Relaxed crystal structures

Sc7In24GaS48 (R3), relaxed in r2SCANh:
{"group": "R3", "cell": {"a": 13.095, "c": 35.209}, "sites": [["Sc", "3a", 0, 0, 0], ["Sc", "9b", 0.0001, 0.4996, 0.4997], ["Sc", "9b", 0.0002, 0.5001, 0.9997], ["In", "3a", 0, 0, 0.1485], ["In", "3a", 0, 0, 0.2516], ["In", "3a", 0, 0, 0.398], ["In", "3a", 0, 0, 0.6487], ["In", "3a", 0, 0, 0.7516], ["In", "3a", 0, 0, 0.8972], ["In", "9b", 0.0002, 0.5015, 0.2514], ["In", "9b", 0, 0.5005, 0.3971], ["In", "9b", 0.0036, 0.5023, 0.1482], ["In", "9b", 0.1664, 0.3341, 0.9818], ["In", "9b", 0.1668, 0.3344, 0.0852], ["In", "9b", 0.1676, 0.3358, 0.2299], ["Ga", "3a", 0, 0, 0.5018], ["S", "9b", 0.0164, 0.1799, 0.0339], ["S", "9b", 0.016, 0.6791, 0.5339], ["S", "9b", 0.0158, 0.8331, 0.7842], ["S", "9b", 0.0166, 0.1736, 0.5327], ["S", "9b", 0.0168, 0.3334, 0.784], ["S", "9b", 0.0173, 0.6791, 0.0344], ["S", "9b", 0.0169, 0.8338, 0.284], ["S", "9b", 0.0181, 0.3354, 0.2835], ["S", "9b", 0.1478, 0.1438, 0.4523], ["S", "9b", 0.1504, 0.1502, 0.9508], ["S", "9b", 0.154, 0.0029, 0.2006], ["S", "9b", 0.1539, 0.0034, 0.7006], ["S", "9b", 0.1629, 0.4819, 0.5339], ["S", "9b", 0.1629, 0.4841, 0.034], ["S", "9b", 0.1661, 0.6829, 0.284], ["S", "9b", 0.1657, 0.6826, 0.7841]]}

BiSc7In24S48 (R3), relaxed in r2SCANh:
{"group": "R3", "cell": {"a": 13.153, "c": 35.376}, "sites": [["Bi", "3a", 0, 0, 0], ["Sc", "3a", 0, 0, 0.4978], ["Sc", "9b", 0.0001, 0.5011, 0.9978], ["Sc", "9b", 0.1663, 0.3338, 0.8312], ["In", "3a", 0, 0, 0.1463], ["In", "3a", 0, 0, 0.2489], ["In", "3a", 0, 0, 0.3946], ["In", "3a", 0, 0, 0.6463], ["In", "3a", 0, 0, 0.7491], ["In", "3a", 0, 0, 0.8947], ["In", "9b", 0.0002, 0.5007, 0.1467], ["In", "9b", 0.0017, 0.5011, 0.249], ["In", "9b", 0.0053, 0.5042, 0.396], ["In", "9b", 0.1664, 0.3338, 0.2284], ["In", "9b", 0.1672, 0.3353, 0.0836], ["In", "9b", 0.168, 0.3381, 0.9794], ["S", "9b", 0.0006, 0.3491, 0.4496], ["S", "9b", 0.0034, 0.8461, 0.9462], ["S", "9b", 0.0147, 0.6792, 0.5312], ["S", "9b", 0.0164, 0.1787, 0.532], ["S", "9b", 0.0169, 0.1945, 0.033], ["S", "9b", 0.0168, 0.6806, 0.0318], ["S", "9b", 0.0174, 0.8353, 0.7824], ["S", "9b", 0.018, 0.8355, 0.2818], ["S", "9b", 0.0185, 0.3351, 0.2818], ["S", "9b", 0.1498, 0.1495, 0.4487], ["S", "9b", 0.1535, 0.0031, 0.1984], ["S", "9b", 0.1538, 0.0053, 0.6986], ["S", "9b", 0.1634, 0.486, 0.0318], ["S", "9b", 0.1636, 0.4831, 0.5317], ["S", "9b", 0.1659, 0.6828, 0.2821], ["S", "9b", 0.1664, 0.6834, 0.7817]]}

BiSc7In24S48 (R3), relaxed in HSE06:
{"group": "R3", "cell": {"a": 13.161, "c": 35.347}, "sites": [["Bi", "3a", 0, 0, 0], ["Sc", "3a", 0, 0, 0.498], ["Sc", "9b", 0.0001, 0.5011, 0.998], ["Sc", "9b", 0.1663, 0.3339, 0.8315], ["In", "3a", 0, 0, 0.1462], ["In", "3a", 0, 0, 0.2493], ["In", "3a", 0, 0, 0.3943], ["In", "3a", 0, 0, 0.6463], ["In", "3a", 0, 0, 0.7495], ["In", "3a", 0, 0, 0.8944], ["In", "9b", 0.0002, 0.5008, 0.1466], ["In", "9b", 0.0018, 0.5012, 0.2493], ["In", "9b", 0.0053, 0.5041, 0.3958], ["In", "9b", 0.1664, 0.3339, 0.2282], ["In", "9b", 0.1671, 0.3352, 0.084], ["In", "9b", 0.168, 0.3381, 0.9794], ["S", "9b", 0.0007, 0.3497, 0.4498], ["S", "9b", 0.0034, 0.8466, 0.9463], ["S", "9b", 0.0151, 0.6797, 0.5313], ["S", "9b", 0.0169, 0.1792, 0.5321], ["S", "9b", 0.0175, 0.1948, 0.0333], ["S", "9b", 0.0172, 0.681, 0.032], ["S", "9b", 0.018, 0.8352, 0.7826], ["S", "9b", 0.0191, 0.3351, 0.282], ["S", "9b", 0.0186, 0.8354, 0.282], ["S", "9b", 0.1492, 0.1489, 0.4488], ["S", "9b", 0.153, 0.003, 0.1986], ["S", "9b", 0.1533, 0.0053, 0.6988], ["S", "9b", 0.1633, 0.4854, 0.032], ["S", "9b", 0.1636, 0.4826, 0.5318], ["S", "9b", 0.1661, 0.6835, 0.2822], ["S", "9b", 0.1664, 0.6841, 0.7819]]}

Sc7In24SbS48 (R3), relaxed in r2SCANh:
{"group": "R3", "cell": {"a": 13.141, "c": 35.359}, "sites": [["Sc", "3a", 0, 0, 0], ["Sc", "9b", 0.0004, 0.4998, 0.9999], ["Sc", "9b", 0.1659, 0.8325, 0.8333], ["In", "3a", 0, 0, 0.103], ["In", "3a", 0, 0, 0.2486], ["In", "3a", 0, 0, 0.3515], ["In", "3a", 0, 0, 0.6032], ["In", "3a", 0, 0, 0.7486], ["In", "3a", 0, 0, 0.8514], ["In", "9b", 0.0002, 0.4998, 0.6026], ["In", "9b", 0, 0.5006, 0.3512], ["In", "9b", 0.0013, 0.5004, 0.7477], ["In", "9b", 0.0031, 0.5007, 0.8513], ["In", "9b", 0.1674, 0.3352, 0.5821], ["In", "9b", 0.1675, 0.8307, 0.4354], ["Sb", "3a", 0, 0, 0.4995], ["S", "9b", 0.0014, 0.3514, 0.5492], ["S", "9b", 0.0005, 0.8505, 0.049], ["S", "9b", 0.0032, 0.1535, 0.2993], ["S", "9b", 0.0031, 0.6533, 0.7992], ["S", "9b", 0.0026, 0.654, 0.2997], ["S", "9b", 0.0048, 0.1538, 0.7992], ["S", "9b", 0.0113, 0.1816, 0.1325], ["S", "9b", 0.0136, 0.1835, 0.6327], ["S", "9b", 0.0159, 0.3336, 0.3817], ["S", "9b", 0.0161, 0.8326, 0.8824], ["S", "9b", 0.0168, 0.8329, 0.3825], ["S", "9b", 0.1551, 0.1532, 0.5509], ["S", "9b", 0.161, 0.4772, 0.1316], ["S", "9b", 0.1684, 0.6842, 0.3821], ["S", "9b", 0.1681, 0.684, 0.8825], ["S", "9b", 0.1706, 0.4878, 0.6325]]}

LaSc7In24S48 (R3), relaxed in r2SCANh:
{"group": "R3", "cell": {"a": 13.173, "c": 35.383}, "sites": [["La", "3a", 0, 0, 0], ["Sc", "3a", 0, 0, 0.4941], ["Sc", "9b", 0.0004, 0.5017, 0.9945], ["Sc", "9b", 0.1663, 0.334, 0.8278], ["In", "3a", 0, 0, 0.1429], ["In", "3a", 0, 0, 0.2454], ["In", "3a", 0, 0, 0.391], ["In", "3a", 0, 0, 0.6428], ["In", "3a", 0, 0, 0.7456], ["In", "3a", 0, 0, 0.8918], ["In", "9b", 0.0008, 0.5012, 0.1435], ["In", "9b", 0.0011, 0.5018, 0.2454], ["In", "9b", 0.0083, 0.5062, 0.393], ["In", "9b", 0.1661, 0.3344, 0.2249], ["In", "9b", 0.1667, 0.3366, 0.0801], ["In", "9b", 0.1683, 0.3394, 0.9753], ["S", "9b", 0.0012, 0.3492, 0.4466], ["S", "9b", 0.0037, 0.8453, 0.9426], ["S", "9b", 0.0138, 0.6792, 0.5274], ["S", "9b", 0.0154, 0.2008, 0.0298], ["S", "9b", 0.0169, 0.1785, 0.5286], ["S", "9b", 0.0172, 0.6815, 0.0283], ["S", "9b", 0.0172, 0.8356, 0.7792], ["S", "9b", 0.0192, 0.3358, 0.2783], ["S", "9b", 0.0187, 0.836, 0.2782], ["S", "9b", 0.1496, 0.1493, 0.4452], ["S", "9b", 0.1535, 0.0031, 0.1949], ["S", "9b", 0.1537, 0.0064, 0.6952], ["S", "9b", 0.1639, 0.4834, 0.5284], ["S", "9b", 0.1644, 0.4877, 0.0281], ["S", "9b", 0.1658, 0.6828, 0.2786], ["S", "9b", 0.1664, 0.683, 0.778]]}

Sc7In24AlS48 (R3), relaxed in r2SCANh:
{"group": "R3", "cell": {"a": 13.085, "c": 35.21}, "sites": [["Sc", "3a", 0, 0, 0], ["Sc", "9b", 0, 0.4996, 0.4997], ["Sc", "9b", 0.0001, 0.5003, 0.9995], ["In", "3a", 0, 0, 0.1485], ["In", "3a", 0, 0, 0.2516], ["In", "3a", 0, 0, 0.3973], ["In", "3a", 0, 0, 0.6487], ["In", "3a", 0, 0, 0.7517], ["In", "3a", 0, 0, 0.8974], ["In", "9b", 0.0001, 0.5009, 0.3971], ["In", "9b", 0.0008, 0.5017, 0.2511], ["In", "9b", 0.0038, 0.5022, 0.1485], ["In", "9b", 0.1663, 0.3341, 0.9816], ["In", "9b", 0.1667, 0.3349, 0.0853], ["In", "9b", 0.1677, 0.3374, 0.2295], ["Al", "3a", 0, 0, 0.4992], ["S", "9b", 0, 0.3501, 0.4507], ["S", "9b", 0.0164, 0.1706, 0.5323], ["S", "9b", 0.0163, 0.18, 0.0339], ["S", "9b", 0.0159, 0.6789, 0.5339], ["S", "9b", 0.0156, 0.8329, 0.7843], ["S", "9b", 0.0168, 0.8336, 0.2838], ["S", "9b", 0.0185, 0.3357, 0.2833], ["S", "9b", 0.0179, 0.6793, 0.0345], ["S", "9b", 0.1463, 0.1429, 0.4525], ["S", "9b", 0.1507, 0.1501, 0.9509], ["S", "9b", 0.154, 0.0025, 0.2005], ["S", "9b", 0.1539, 0.0035, 0.7006], ["S", "9b", 0.1627, 0.4818, 0.5339], ["S", "9b", 0.1626, 0.4838, 0.0339], ["S", "9b", 0.1652, 0.6822, 0.7841], ["S", "9b", 0.1661, 0.6828, 0.284]]}

YSc7In24S48 (R3), relaxed in r2SCANh:
{"group": "R3", "cell": {"a": 13.145, "c": 35.319}, "sites": [["Y", "3a", 0, 0, 0], ["Sc", "3a", 0, 0, 0.4986], ["Sc", "9b", 0, 0.5007, 0.9987], ["Sc", "9b", 0.1666, 0.3337, 0.8321], ["In", "3a", 0, 0, 0.1471], ["In", "3a", 0, 0, 0.2499], ["In", "3a", 0, 0, 0.3956], ["In", "3a", 0, 0, 0.6471], ["In", "3a", 0, 0, 0.75], ["In", "3a", 0, 0, 0.8955], ["In", "9b", 0.0004, 0.5007, 0.1474], ["In", "9b", 0.0011, 0.5011, 0.2498], ["In", "9b", 0.0038, 0.5029, 0.3967], ["In", "9b", 0.1662, 0.3336, 0.2292], ["In", "9b", 0.1666, 0.3347, 0.084], ["In", "9b", 0.1677, 0.3367, 0.9803], ["S", "9b", 0, 0.3493, 0.4503], ["S", "9b", 0.0019, 0.8467, 0.9478], ["S", "9b", 0.015, 0.6796, 0.5321], ["S", "9b", 0.0164, 0.179, 0.5328], ["S", "9b", 0.0161, 0.1888, 0.0337], ["S", "9b", 0.0168, 0.6803, 0.0327], ["S", "9b", 0.0172, 0.8349, 0.7832], ["S", "9b", 0.0179, 0.3351, 0.2829], ["S", "9b", 0.0181, 0.8354, 0.2828], ["S", "9b", 0.1501, 0.1493, 0.4495], ["S", "9b", 0.1537, 0.0034, 0.1993], ["S", "9b", 0.1538, 0.0047, 0.6995], ["S", "9b", 0.1635, 0.4833, 0.5326], ["S", "9b", 0.1635, 0.4854, 0.0327], ["S", "9b", 0.1659, 0.6829, 0.2829], ["S", "9b", 0.1658, 0.6829, 0.7828]]}

LuSc7In24S48 (R3), relaxed in r2SCANh:
{"group": "R3", "cell": {"a": 13.129, "c": 35.332}, "sites": [["Lu", "3a", 0, 0, 0], ["Sc", "3a", 0, 0, 0.4992], ["Sc", "9b", 0, 0.5004, 0.9993], ["Sc", "9b", 0.1666, 0.3336, 0.8327], ["In", "3a", 0, 0, 0.1478], ["In", "3a", 0, 0, 0.2507], ["In", "3a", 0, 0, 0.3964], ["In", "3a", 0, 0, 0.6478], ["In", "3a", 0, 0, 0.7507], ["In", "3a", 0, 0, 0.8963], ["In", "9b", 0.0002, 0.5004, 0.1479], ["In", "9b", 0.0008, 0.5008, 0.2506], ["In", "9b", 0.0024, 0.5018, 0.3971], ["In", "9b", 0.1664, 0.3335, 0.2299], ["In", "9b", 0.1666, 0.3341, 0.0845], ["In", "9b", 0.1673, 0.3355, 0.9811], ["S", "9b", 0.0008, 0.8476, 0.9491], ["S", "9b", 0.0155, 0.6795, 0.533], ["S", "9b", 0.0164, 0.1792, 0.5334], ["S", "9b", 0.0163, 0.1852, 0.034], ["S", "9b", 0.0163, 0.3336, 0.784], ["S", "9b", 0.0166, 0.6799, 0.0334], ["S", "9b", 0.0172, 0.8347, 0.7837], ["S", "9b", 0.0176, 0.3348, 0.2835], ["S", "9b", 0.0176, 0.8349, 0.2835], ["S", "9b", 0.1503, 0.1495, 0.4502], ["S", "9b", 0.1538, 0.0035, 0.2], ["S", "9b", 0.1538, 0.0043, 0.7001], ["S", "9b", 0.1633, 0.4834, 0.5333], ["S", "9b", 0.1633, 0.4847, 0.0334], ["S", "9b", 0.1659, 0.6829, 0.2836], ["S", "9b", 0.1657, 0.6828, 0.7835]]}
